Relaxed structures from a DFT study of gaseous P(tBu); name: (tert-butyl)phosphorus

They can include metastable forms and fragments. An ion may have rearranged or come apart. Learned potentials proposed many of the starting structures.

The neutral form of P(tBu) (4 C, 9 H and 1 P atoms, triplet), relaxed in ωB97X-D3(BJ):
14
pbc="F F F"
P 1.375 -1.277 -1.214
C 0.024 1.12 -0.935
C 0.234 -0.217 -0.206
C -1.11 -0.947 -0.046
C 0.869 0.028 1.172
H -0.424 0.969 -1.93
H -0.654 1.768 -0.352
H 0.976 1.659 -1.069
H -0.984 -1.913 0.468
H -1.806 -0.332 0.552
H -1.581 -1.14 -1.022
H 1.037 -0.918 1.711
H 1.839 0.543 1.082
H 0.205 0.658 1.789

The cation of P(tBu) (4 C, 9 H and 1 P atoms, charge +1, doublet), relaxed in ωB97X-D3(BJ):
14
pbc="F F F"
P -1.385 -0.027 0.794
C -0.224 1.885 -0.826
C -0.12 0.503 -0.306
C 0.99 -0.355 -0.779
C -0.708 -1.51 1.573
H 0.768 2.369 -0.826
H -0.52 1.82 -1.893
H -0.96 2.507 -0.298
H 1.829 -0.19 -0.069
H 0.765 -1.43 -0.761
H 1.351 -0.049 -1.772
H -0.819 -2.344 0.853
H -1.318 -1.754 2.454
H 0.351 -1.425 1.855

The anion of P(tBu) (4 C, 9 H and 1 P atoms, charge -1, doublet), relaxed in ωB97X-D3(BJ):
14
pbc="F F F"
P 1.397 -1.347 -1.244
C 0.013 1.123 -0.916
C 0.258 -0.226 -0.219
C -1.091 -0.943 -0.053
C 0.846 0.044 1.176
H -0.44 0.966 -1.908
H -0.655 1.78 -0.318
H 0.965 1.657 -1.075
H -0.957 -1.909 0.463
H -1.803 -0.329 0.538
H -1.547 -1.149 -1.036
H 0.998 -0.903 1.718
H 1.831 0.534 1.094
H 0.184 0.701 1.781
